Relaxed structures from a DFT study of an O vacancy holding one H in amorphous In-Ga-Zn oxide (In:Ga:Zn = 3:1:2)

They can include metastable forms and reference structures, such as a clean host or a free molecule. Learned potentials proposed many of the starting structures, and made any amorphous part.

A periodic cell (Ga12HIn36O95Zn24, charge -1), relaxed in HSE06:
168
Lattice="12.8724 0 0 0 12.8724 0 0 0 12.8724" pbc="T T T"
O 0.724 3.066 0.087
O 8.351 9.32 0.05
O 4.607 2.059 0.257
In 2.51 11.925 0.259
In 1.798 7.586 0.429
Zn 8.177 11.34 0.373
O 8.933 5.135 0.466
O 3.892 10.51 0.528
Zn 2.407 2.038 0.628
In 11.659 11.81 0.605
Ga 11.813 2.954 0.874
O 11.943 4.882 1.064
In 5.868 0.73 1.156
Zn 8.471 2.466 1.224
O 7.262 7.172 1.202
H 12.303 0.423 1.265
Ga 1.083 4.591 1.406
Ga 5.098 7.412 1.438
In 4.763 3.909 1.534
Ga 11.921 8.543 1.482
O 10.397 7.482 1.621
O 2.7 3.665 1.813
Ga 7.426 5.429 1.791
O 3.281 7.314 1.779
O 2.309 0.456 1.948
O 7.01 3.652 1.912
O 10.179 2.931 2.044
In 7.619 9.067 2.049
Zn 10.277 5.009 2.15
O 11.612 10.261 2.098
O 7.385 11.085 2.06
O 0.771 8.317 2.151
O 7.566 1.096 2.299
O 5.503 5.766 2.341
Zn 4.66 10.567 2.252
O 12.7 2.592 2.55
O 5.604 8.827 2.567
O 5.113 12.428 2.722
O 4.947 2.354 3.052
O 1.164 5.42 3.089
O 8.593 5.669 3.227
In 0.619 0.728 3.333
In 2.316 8.097 3.478
In 3.69 0.834 3.609
Ga 11.082 2.405 3.611
O 3.424 9.925 3.659
In 7.237 12.374 3.654
O 11.427 0.59 3.775
In 6.865 2.666 3.783
In 9.89 7.306 3.756
O 8.654 8.947 3.824
Zn 2.32 3.959 4.02
O 10.934 5.272 4.136
In 12.396 10.061 4.147
O 0.914 11.677 4.105
O 11.735 8.034 4.238
Zn 5.512 5.844 4.305
O 2.097 1.914 4.554
O 8.873 2.726 4.63
In 12.782 6.101 4.616
In 5.082 8.95 4.688
O 8.927 11.758 4.735
O 3.993 4.655 4.794
O 3.668 7.317 4.823
O 6.42 10.666 4.862
O 6.747 4.352 5.14
O 6.353 7.392 5.147
O 1.169 8.988 5.125
Ga 8.202 10.154 5.107
O 6.864 0.957 5.179
In 8.882 4.787 5.199
Zn 10.59 12.569 5.221
In 2.41 10.801 5.309
O 3.632 12.618 5.466
O 1.575 5.122 5.731
O 9.254 6.814 5.818
O 11.587 11.034 5.915
Ga 3.187 6.003 6.037
Ga 8.283 1.707 6.114
In 11.216 2.898 6.139
Zn 5.135 3.804 6.134
Zn 5.281 11.7 6.161
O 4.184 10.032 6.337
O 9.924 1.026 6.605
In 2.75 1.337 6.674
O 12.614 6.598 6.71
In 7.563 7.493 6.761
O 4.686 2.156 6.902
Zn 10.781 7.071 6.936
O 8.421 9.589 6.853
O 9.688 4.066 7.046
In 0.687 8.484 7.198
O 0.599 0.815 7.3
O 4.43 5.321 7.331
Zn 10.247 10.297 7.261
O 1.518 10.594 7.284
O 2.591 7.399 7.452
Zn 0.859 5.142 7.569
Zn 4.154 8.662 7.64
O 12.383 3.677 7.744
O 11.408 8.833 7.684
O 7.527 2.266 7.752
In 12.729 11.791 7.752
O 6.224 11.981 7.819
O 2.222 2.994 7.897
O 6.12 8.357 8.032
O 7.36 5.775 8.114
In 5.749 1.109 8.289
Ga 0.588 2.302 8.391
O 3.385 0.291 8.546
Zn 9.738 0.694 8.52
O 10.783 11.783 8.461
Ga 7.51 3.933 8.62
Zn 5.588 6.444 8.593
In 7.101 10.273 8.616
O 10.245 6.474 8.725
In 3.67 4.242 8.981
In 10.734 4.362 8.989
In 2.835 11.202 8.984
O 10.606 2.237 9.3
O 5.83 3.714 9.434
O 1.774 5.279 9.365
O 0.482 8.179 9.446
O 3.507 9.253 9.366
In 2.435 7.3 9.68
In 11.073 8.175 9.691
O 8.795 9.72 9.714
O 0.873 11.413 9.714
Zn 8.599 6.331 9.783
O 8.591 12.763 9.867
O 8.772 4.318 9.975
O 4.318 6.288 10.002
O 0.424 2.094 10.202
Zn 3.341 1.131 10.387
O 5.487 1.068 10.356
O 6.091 10.225 10.54
In 10.101 11.397 10.514
O 12.121 4.687 10.62
O 3.272 3.132 10.712
Ga 11.475 1.842 10.83
O 11.377 9.822 10.85
O 3.635 11.54 10.959
Zn 5.528 12.06 11.037
Zn 0.684 12.844 11.025
In 1.242 3.962 11.059
O 7.453 7.101 11.068
In 0.531 9.677 11.065
O 11.662 0.065 11.162
Zn 7.54 9.083 11.173
Zn 7.888 0.807 11.3
O 10.335 6.948 11.31
In 5.537 3.007 11.425
Zn 5.621 6.363 11.537
O 2.294 8.529 11.545
In 4.226 9.516 11.485
Zn 9.049 3.836 11.86
O 2.213 0.738 11.959
O 7.666 2.44 12.211
In 11.995 6.041 12.178
O 10.711 2.676 12.268
O 5.455 4.731 12.549
O 5.049 7.919 12.531
O 6.747 12.52 12.482
O 1.331 5.633 12.647
O 0.651 11.138 12.605
O 9.825 11.844 12.581
O 12.619 8.035 12.654
In 8.958 7.242 12.799

A periodic cell (Ga12In36O96Zn24), relaxed in r2SCAN:
168
Lattice="12.8724 0 0 0 12.8724 0 0 0 12.8724" pbc="T T T"
O 8.322 9.364 0.004
O 0.684 3.015 0.119
O 4.574 2.125 0.233
O 8.876 5.148 0.349
Zn 8.097 11.33 0.329
In 2.48 11.949 0.296
In 1.79 7.558 0.437
O 3.82 10.472 0.529
In 11.575 11.85 0.471
Zn 2.43 2.077 0.627
Ga 11.889 2.425 0.894
O 11.982 5.093 1.111
In 5.811 0.782 1.163
Zn 8.489 2.429 1.22
O 7.421 7.188 1.325
Ga 11.917 8.601 1.381
O 12.118 0.654 1.526
In 4.738 3.956 1.508
Ga 0.921 4.525 1.51
Ga 5.07 7.434 1.452
O 10.37 7.584 1.558
Zn 10.244 4.967 1.756
Ga 7.49 5.431 1.813
O 3.266 7.27 1.794
O 2.659 3.715 1.857
O 7.082 3.673 1.933
O 2.323 0.512 1.95
O 10.227 2.915 1.987
In 7.612 9.117 2.05
O 11.529 10.302 2.044
O 0.738 8.446 2.145
O 7.42 11.118 2.057
O 7.551 1.111 2.304
O 5.555 5.793 2.321
Zn 4.559 10.557 2.257
O 12.807 2.933 2.636
O 5.587 8.857 2.554
O 5.075 12.406 2.711
O 4.966 2.351 2.985
O 8.935 5.501 3.183
O 1.178 5.555 3.154
In 0.558 0.853 3.288
In 2.224 7.966 3.504
In 3.675 0.858 3.609
Ga 11.165 2.889 3.572
In 9.832 7.366 3.645
O 3.348 9.874 3.648
In 7.158 12.383 3.633
In 6.879 2.674 3.776
O 8.714 9.056 3.817
Zn 2.368 3.969 3.984
In 12.381 10.018 4.054
O 0.796 11.767 4.071
Zn 5.477 5.892 4.29
O 11.709 7.764 4.3
O 11.617 1.418 4.637
O 2.103 1.968 4.552
O 8.917 2.655 4.736
In 5.058 8.968 4.681
O 8.933 11.897 4.714
O 11.193 4.304 4.818
O 4.027 4.655 4.768
In 12.767 5.899 4.758
O 3.683 7.295 4.827
O 6.429 10.687 4.874
O 6.421 7.421 5.04
O 6.771 4.38 5.101
O 1.089 8.991 5.1
Ga 8.239 10.256 5.102
O 6.742 0.958 5.154
Zn 10.63 12.66 5.182
In 8.882 4.717 5.291
In 2.345 10.83 5.253
O 3.596 12.623 5.455
O 9.305 6.75 5.727
O 1.617 5.043 5.791
O 11.522 11.047 5.799
Ga 8.184 1.566 6.114
Zn 5.164 3.818 6.12
Ga 3.196 5.994 6.062
Zn 5.234 11.711 6.163
O 4.144 10.041 6.322
In 11.024 2.679 6.415
In 2.715 1.378 6.648
O 9.834 0.933 6.686
In 7.596 7.495 6.702
O 12.623 6.547 6.795
O 8.445 9.6 6.818
O 4.656 2.203 6.902
Zn 10.797 7.13 6.884
O 9.47 3.982 7.24
In 0.689 8.483 7.207
Zn 10.253 10.33 7.196
O 0.511 0.854 7.281
O 4.466 5.327 7.318
O 1.492 10.613 7.25
O 2.595 7.398 7.437
Zn 0.898 5.095 7.627
Zn 4.168 8.655 7.623
O 11.413 8.871 7.647
O 12.341 3.655 7.706
O 7.518 2.141 7.77
In 12.713 11.803 7.759
O 6.221 11.993 7.787
O 2.191 3.02 7.912
O 6.134 8.361 7.979
O 7.386 5.786 8.057
In 5.692 1.119 8.305
Ga 0.576 2.304 8.415
O 10.755 11.78 8.447
O 3.351 0.316 8.517
Ga 7.649 3.895 8.514
Zn 9.59 0.688 8.596
Zn 5.631 6.44 8.588
In 7.107 10.279 8.581
O 10.213 6.514 8.667
In 3.719 4.234 8.978
In 10.753 4.425 9.035
In 2.841 11.203 8.955
O 10.624 2.201 9.243
O 3.514 9.245 9.346
O 5.919 3.706 9.379
O 1.799 5.277 9.384
O 0.466 8.204 9.446
Zn 8.568 6.338 9.738
In 2.44 7.301 9.685
In 11.008 8.236 9.672
O 8.821 9.653 9.68
O 0.864 11.418 9.706
O 8.493 12.69 9.886
O 8.794 4.329 9.982
O 4.354 6.294 9.992
O 0.427 2.075 10.22
Zn 3.331 1.134 10.395
O 5.4 1.078 10.364
O 6.094 10.25 10.507
In 10.061 11.365 10.477
O 12.149 4.657 10.602
O 3.292 3.142 10.713
Ga 11.475 1.827 10.804
O 11.347 9.842 10.936
O 3.625 11.543 10.941
O 7.452 7.112 11.049
Zn 5.52 12.088 11.013
Zn 0.714 12.857 11.009
In 1.283 3.952 11.109
Zn 7.501 9.088 11.139
In 0.536 9.681 11.075
O 11.677 0.044 11.209
O 10.36 6.944 11.271
In 5.604 3.002 11.389
Zn 8.079 0.685 11.489
Zn 5.629 6.363 11.529
O 2.318 8.511 11.548
In 4.228 9.525 11.482
Zn 9.069 3.775 11.825
O 2.215 0.758 11.965
In 12.045 6.049 12.137
O 7.707 2.384 12.233
O 10.727 2.634 12.265
O 5.518 4.735 12.537
O 9.66 12.064 12.5
O 6.67 12.526 12.503
O 1.337 5.592 12.645
O 5.126 7.939 12.551
O 12.657 8.07 12.601
O 0.611 11.175 12.618
In 8.96 7.29 12.737

A periodic cell (Ga12HIn36O95Zn24, charge +1), relaxed in r2SCAN:
168
Lattice="12.8724 0 0 0 12.8724 0 0 0 12.8724" pbc="T T T"
O 8.346 9.353 0.047
O 0.716 3.15 0.112
O 4.651 2.185 0.235
O 8.863 5.116 0.209
Zn 8.135 11.311 0.412
In 2.417 11.906 0.41
In 1.793 7.745 0.474
O 3.67 10.338 0.627
Zn 2.326 2.028 0.697
Ga 11.752 3.055 0.682
In 11.5 11.972 0.848
O 11.892 4.921 0.991
In 5.827 0.76 1.127
Ga 7.142 5.313 1.095
Zn 8.444 2.455 1.155
Ga 1.124 4.68 1.349
O 7.505 7.089 1.326
Ga 4.889 7.405 1.499
Ga 11.893 8.569 1.477
In 4.72 3.876 1.582
O 10.431 7.419 1.571
O 2.675 3.67 1.815
Zn 10.113 5.14 1.771
H 11.992 1.132 1.893
O 10.149 3.004 1.913
O 7.056 3.681 1.903
O 3.118 7.179 1.896
In 7.528 9.021 2.04
O 7.261 11.034 2.044
O 2.253 0.497 2.063
O 12.416 1.98 2.231
O 5.459 5.765 2.227
O 0.725 8.438 2.223
O 11.43 10.178 2.248
O 7.567 1.104 2.271
Zn 4.612 10.563 2.261
O 5.517 8.784 2.572
O 5.064 12.424 2.682
O 4.969 2.347 3.055
O 0.963 5.145 3.132
O 9.128 5.467 3.35
In 3.706 0.842 3.644
Ga 10.725 2.668 3.634
In 2.248 8.141 3.577
In 7.162 12.371 3.6
In 0.65 0.78 3.682
In 6.918 2.687 3.739
In 9.818 7.371 3.698
O 3.391 9.958 3.707
O 8.662 9.035 3.789
Zn 2.388 3.998 4.051
Zn 5.644 5.835 4.209
In 12.34 9.953 4.175
O 0.82 11.691 4.208
O 11.734 7.681 4.332
O 2.131 2.002 4.627
O 8.999 2.593 4.599
O 8.938 11.874 4.645
O 11.605 1.326 4.651
O 4.098 4.698 4.732
In 5.088 8.966 4.726
O 11.297 4.076 4.806
In 12.725 5.797 4.776
O 3.673 7.36 4.845
O 6.428 10.7 4.875
O 6.791 0.976 5.114
O 6.85 4.324 5.115
O 6.425 7.392 5.052
Ga 8.24 10.247 5.083
O 1.099 9.011 5.185
Zn 10.613 12.585 5.222
In 8.975 4.721 5.299
In 2.383 10.828 5.373
O 3.62 12.649 5.497
O 1.678 5.097 5.756
O 9.322 6.786 5.788
O 11.511 11.013 5.848
Ga 3.264 6.034 6.049
Ga 8.226 1.561 6.08
Zn 5.197 3.823 6.102
Zn 5.272 11.726 6.191
O 4.184 10.061 6.37
In 11.159 2.609 6.5
O 9.845 0.923 6.668
In 2.794 1.377 6.734
In 7.612 7.507 6.711
O 12.651 6.527 6.807
O 8.442 9.624 6.809
O 4.717 2.214 6.932
Zn 10.841 7.154 6.878
O 9.533 3.959 7.184
Zn 10.242 10.326 7.242
O 0.471 0.91 7.275
O 4.5 5.327 7.311
In 0.708 8.474 7.268
O 1.507 10.636 7.339
O 2.632 7.411 7.476
Zn 0.983 5.14 7.62
O 7.558 2.169 7.722
O 12.436 3.719 7.722
Zn 4.188 8.682 7.673
O 11.441 8.88 7.651
In 12.73 11.836 7.846
O 6.242 12.025 7.815
O 2.254 3.049 7.923
O 6.154 8.373 7.986
O 7.393 5.786 8.05
In 5.764 1.158 8.354
Ga 0.64 2.342 8.432
O 10.755 11.79 8.444
Ga 7.684 3.912 8.463
O 3.324 0.34 8.591
Zn 9.586 0.695 8.59
Zn 5.641 6.463 8.563
In 7.127 10.3 8.591
O 10.21 6.539 8.657
In 3.784 4.235 8.991
In 10.812 4.491 8.986
In 2.848 11.228 9.048
O 10.7 2.239 9.086
O 5.967 3.686 9.39
O 1.865 5.301 9.39
O 3.548 9.27 9.396
O 0.474 8.201 9.483
Zn 8.566 6.351 9.73
In 2.463 7.332 9.716
In 10.97 8.275 9.653
O 8.852 9.666 9.662
O 0.875 11.447 9.781
O 8.84 4.344 9.899
O 8.498 12.714 9.881
O 4.39 6.296 9.998
O 0.484 2.137 10.236
O 5.391 1.087 10.39
Zn 3.335 1.143 10.496
O 6.117 10.242 10.532
In 10.108 11.42 10.504
O 12.195 4.718 10.594
Ga 11.511 1.851 10.671
O 3.352 3.186 10.764
O 11.325 9.838 10.929
O 11.622 0.088 11.031
O 7.477 7.159 11.05
O 3.667 11.575 11.028
Zn 5.581 12.098 10.997
In 1.329 4.002 11.061
Zn 7.581 9.14 11.141
In 0.494 9.716 11.106
Zn 0.637 12.803 11.183
O 10.368 6.967 11.253
In 5.696 3 11.397
Zn 5.657 6.45 11.48
In 4.239 9.558 11.528
Zn 8.216 0.608 11.592
O 2.301 8.572 11.551
Zn 9.064 3.76 11.701
O 2.189 0.743 12.065
O 10.701 2.676 12.099
In 12.071 6.134 12.095
O 7.727 2.371 12.173
O 9.623 12.124 12.509
O 6.697 12.499 12.514
O 5.832 4.821 12.588
O 5.015 7.895 12.605
O 1.364 5.734 12.653
In 9.011 7.32 12.741
O 12.632 8.116 12.672
O 0.535 11.213 12.675

A periodic cell (Ga12HIn36O95Zn24, charge +1), relaxed in HSE06:
168
Lattice="12.8724 0 0 0 12.8724 0 0 0 12.8724" pbc="T T T"
O 8.332 9.337 0.048
O 0.695 3.142 0.118
O 8.848 5.116 0.208
O 4.71 2.159 0.259
Zn 8.152 11.291 0.4
In 1.776 7.697 0.455
In 2.355 11.916 0.501
O 3.732 10.464 0.596
Zn 2.313 2.022 0.691
Ga 11.737 3.057 0.691
In 11.492 11.971 0.921
O 11.876 4.918 0.991
In 5.854 0.694 1.098
Ga 7.123 5.315 1.081
Zn 8.422 2.472 1.168
Ga 1.13 4.652 1.346
O 7.483 7.091 1.311
Ga 4.894 7.413 1.484
Ga 11.896 8.534 1.49
In 4.737 3.853 1.591
O 10.413 7.416 1.57
O 2.697 3.664 1.764
Zn 10.092 5.143 1.771
H 11.992 1.15 1.92
O 10.142 3.002 1.913
O 7.048 3.699 1.925
O 3.125 7.228 1.878
In 7.52 9.024 2.031
O 7.259 11.042 2.039
O 2.242 0.507 2.1
O 5.44 5.765 2.213
O 0.729 8.373 2.199
O 7.541 1.111 2.271
O 12.403 1.992 2.259
O 11.447 10.136 2.275
Zn 4.635 10.581 2.262
O 5.518 8.79 2.566
O 5.076 12.458 2.692
O 4.94 2.407 3.134
O 0.968 5.096 3.125
O 9.143 5.482 3.368
Ga 10.735 2.677 3.627
In 2.249 8.179 3.553
In 7.181 12.379 3.603
In 0.643 0.791 3.709
In 3.714 0.863 3.653
In 6.909 2.681 3.745
In 9.825 7.376 3.705
O 3.386 9.982 3.693
O 8.631 9.004 3.782
Zn 2.392 3.995 4.077
Zn 5.657 5.821 4.193
In 12.327 9.978 4.193
O 0.813 11.705 4.218
O 11.741 7.647 4.312
O 2.125 1.996 4.638
O 9.006 2.624 4.595
O 8.948 11.839 4.605
O 11.598 1.333 4.664
O 4.091 4.737 4.75
In 5.071 8.966 4.711
O 11.333 4.077 4.77
In 12.736 5.787 4.755
O 3.628 7.398 4.853
O 6.424 10.698 4.859
O 6.845 0.987 5.116
O 6.847 4.317 5.116
O 6.384 7.391 5.068
Ga 8.232 10.234 5.068
O 1.086 9.034 5.163
Zn 10.583 12.592 5.249
In 8.959 4.734 5.297
In 2.375 10.837 5.366
O 3.611 12.65 5.485
O 1.676 5.109 5.753
O 9.301 6.793 5.799
O 11.48 11.001 5.836
Ga 3.261 6.047 6.043
Ga 8.23 1.646 6.107
Zn 5.174 3.831 6.111
Zn 5.267 11.713 6.177
O 4.172 10.059 6.346
In 11.165 2.645 6.457
O 9.834 0.963 6.672
In 2.798 1.368 6.744
In 7.591 7.514 6.699
O 12.657 6.526 6.783
O 8.434 9.616 6.792
O 4.723 2.185 6.897
Zn 10.839 7.123 6.881
O 9.595 3.964 7.135
In 0.709 8.464 7.24
O 0.528 0.877 7.307
O 4.471 5.323 7.331
Zn 10.248 10.295 7.258
O 1.5 10.628 7.333
O 2.616 7.418 7.478
Zn 0.977 5.136 7.614
O 11.456 8.852 7.648
O 7.503 2.247 7.719
O 12.448 3.692 7.711
Zn 4.167 8.701 7.668
O 6.233 12.014 7.811
O 2.271 3.044 7.932
In 12.752 11.83 7.882
O 6.141 8.375 7.97
O 7.392 5.798 8.058
In 5.743 1.137 8.327
Ga 0.656 2.335 8.432
O 10.783 11.778 8.431
Ga 7.599 3.942 8.527
O 3.344 0.328 8.575
Zn 9.659 0.684 8.591
Zn 5.626 6.467 8.558
In 7.109 10.288 8.582
O 10.252 6.511 8.673
In 3.757 4.257 9.029
In 10.806 4.453 8.972
In 2.851 11.228 9.04
O 10.713 2.253 9.107
O 5.924 3.749 9.447
O 1.854 5.311 9.402
O 3.527 9.269 9.397
O 0.486 8.194 9.483
In 11.083 8.206 9.649
Zn 8.598 6.355 9.738
In 2.464 7.343 9.712
O 8.819 9.715 9.651
O 0.897 11.425 9.795
O 8.834 4.341 9.889
O 8.556 12.741 9.889
O 4.375 6.316 10
O 0.492 2.147 10.235
O 5.413 1.108 10.363
Zn 3.351 1.111 10.514
O 6.104 10.224 10.52
In 10.118 11.401 10.499
O 12.185 4.72 10.591
Ga 11.531 1.85 10.678
O 3.326 3.175 10.779
O 11.346 9.818 10.862
O 11.631 0.083 10.982
O 7.484 7.154 11.047
O 3.706 11.598 10.957
Zn 5.612 12.1 10.96
In 1.311 3.998 11.061
Zn 7.581 9.135 11.125
In 0.498 9.713 11.123
Zn 0.631 12.77 11.21
O 10.367 6.972 11.264
In 5.699 2.988 11.415
Zn 5.649 6.463 11.485
In 4.224 9.594 11.526
Zn 8.268 0.609 11.603
O 2.295 8.584 11.568
Zn 9.07 3.756 11.695
O 2.193 0.707 12.092
O 10.709 2.668 12.101
In 12.048 6.108 12.106
O 7.738 2.371 12.176
O 9.662 12.087 12.514
O 6.733 12.486 12.481
O 5.824 4.815 12.586
O 5.003 7.922 12.595
O 1.346 5.71 12.655
In 9 7.317 12.741
O 12.618 8.088 12.669
O 0.53 11.193 12.696

A periodic cell (Ga12HIn36O95Zn24, charge +1), relaxed in r2SCAN:
168
Lattice="12.8724 0 0 0 12.8724 0 0 0 12.8724" pbc="T T T"
O 8.372 9.389 0.034
O 0.742 3.124 0.123
O 8.878 5.13 0.216
O 4.62 2.231 0.256
Zn 8.114 11.362 0.387
In 2.414 11.925 0.371
In 11.456 12.58 0.383
In 1.79 7.722 0.454
O 3.7 10.388 0.592
Zn 2.365 2.055 0.694
Ga 11.811 2.953 0.839
Zn 8.439 2.431 1.144
O 11.906 4.888 1.052
Ga 7.149 5.324 1.097
In 5.79 0.795 1.166
O 7.492 7.115 1.303
Ga 1.076 4.665 1.421
Ga 4.929 7.432 1.477
Ga 11.926 8.5 1.506
In 4.71 3.904 1.629
O 10.426 7.449 1.595
Zn 10.096 5.056 1.789
O 10.119 2.961 1.94
O 2.654 3.686 1.896
O 7.056 3.686 1.895
O 3.154 7.214 1.852
O 2.245 0.504 2.034
In 7.551 9.052 2.031
H 11.581 10.902 2.113
O 7.354 11.067 2.059
O 5.472 5.789 2.238
O 0.751 8.513 2.198
O 7.56 1.101 2.272
Zn 4.566 10.564 2.265
O 12.555 2.449 2.524
O 11.331 10.036 2.488
O 5.537 8.818 2.557
O 5.056 12.412 2.702
O 4.998 2.322 3.042
O 1.073 5.413 3.14
O 9.113 5.472 3.345
In 0.583 0.817 3.539
In 3.683 0.851 3.64
Ga 10.937 2.698 3.592
In 2.232 8.045 3.56
In 7.168 12.381 3.618
In 6.965 2.69 3.735
In 9.805 7.36 3.713
O 3.357 9.909 3.683
O 8.646 9.016 3.806
Zn 2.381 3.99 4.046
Zn 5.655 5.832 4.22
O 0.752 11.697 4.172
O 11.725 7.71 4.348
In 12.346 9.896 4.383
O 2.117 1.985 4.612
O 9.033 2.612 4.634
O 11.606 1.3 4.696
O 4.107 4.678 4.726
In 5.073 8.957 4.705
O 8.951 11.85 4.655
O 11.314 4.128 4.831
In 12.743 5.805 4.801
O 3.677 7.331 4.842
O 6.421 10.696 4.868
O 6.812 0.988 5.127
O 6.856 4.331 5.112
O 6.421 7.398 5.059
Ga 8.229 10.238 5.091
O 1.144 8.951 5.211
In 8.996 4.704 5.295
In 2.369 10.831 5.318
Zn 10.589 12.6 5.255
O 3.601 12.636 5.482
O 1.683 5.061 5.771
O 9.325 6.774 5.802
O 11.5 11.041 5.948
Ga 3.273 6.002 6.044
Ga 8.238 1.611 6.092
Zn 5.213 3.804 6.093
Zn 5.244 11.711 6.164
O 4.161 10.043 6.342
In 11.153 2.612 6.469
O 9.837 0.935 6.706
In 2.77 1.385 6.703
In 7.61 7.508 6.715
O 12.662 6.524 6.826
O 8.431 9.62 6.819
O 4.701 2.21 6.928
Zn 10.843 7.144 6.892
O 9.548 3.956 7.201
O 0.481 0.903 7.282
O 4.513 5.317 7.308
In 0.735 8.459 7.295
Zn 10.205 10.313 7.332
O 1.499 10.63 7.297
O 2.635 7.382 7.488
Zn 0.986 5.112 7.632
O 7.534 2.201 7.731
O 12.423 3.695 7.732
Zn 4.178 8.671 7.652
O 11.45 8.874 7.654
In 12.711 11.829 7.802
O 6.175 12.007 7.803
O 2.249 3.058 7.924
O 6.14 8.373 7.986
O 7.407 5.801 8.07
In 5.757 1.141 8.333
Ga 0.642 2.333 8.429
Ga 7.666 3.926 8.498
O 10.75 11.813 8.487
O 3.317 0.352 8.572
Zn 9.575 0.72 8.617
Zn 5.643 6.462 8.566
In 7.081 10.312 8.592
O 10.239 6.528 8.677
In 3.781 4.244 8.987
In 10.8 4.468 8.987
In 2.842 11.23 8.996
O 10.683 2.233 9.169
O 5.957 3.735 9.416
O 1.851 5.301 9.414
O 3.53 9.269 9.373
O 0.477 8.206 9.501
O 8.802 9.678 9.649
Zn 8.588 6.359 9.743
In 2.471 7.329 9.728
In 11.073 8.216 9.673
O 0.86 11.458 9.728
O 8.397 12.69 9.791
O 8.84 4.349 9.928
O 4.389 6.304 10.001
O 0.512 2.112 10.237
O 5.406 1.109 10.38
Zn 3.356 1.167 10.458
O 6.095 10.258 10.543
In 10.004 11.367 10.453
O 12.175 4.649 10.622
Ga 11.548 1.927 10.729
O 3.363 3.201 10.763
O 11.313 9.851 10.888
O 3.629 11.573 10.981
Zn 5.523 12.11 11.013
O 11.671 0.139 11.132
In 1.342 3.996 11.092
O 7.495 7.169 11.057
In 0.486 9.761 11.121
Zn 0.74 12.861 11.061
Zn 7.55 9.144 11.152
O 10.395 6.949 11.274
In 5.677 3.033 11.412
Zn 8.07 0.635 11.476
Zn 5.67 6.46 11.475
O 2.289 8.582 11.546
In 4.223 9.567 11.51
Zn 9.104 3.746 11.729
O 2.243 0.777 12.04
In 12.057 6.065 12.141
O 7.714 2.39 12.157
O 10.741 2.65 12.205
O 9.496 12.233 12.353
O 6.625 12.527 12.531
O 5.828 4.847 12.601
O 5.039 7.923 12.582
O 0.548 11.274 12.616
O 1.342 5.708 12.682
In 9.024 7.336 12.744
O 12.617 8.097 12.678
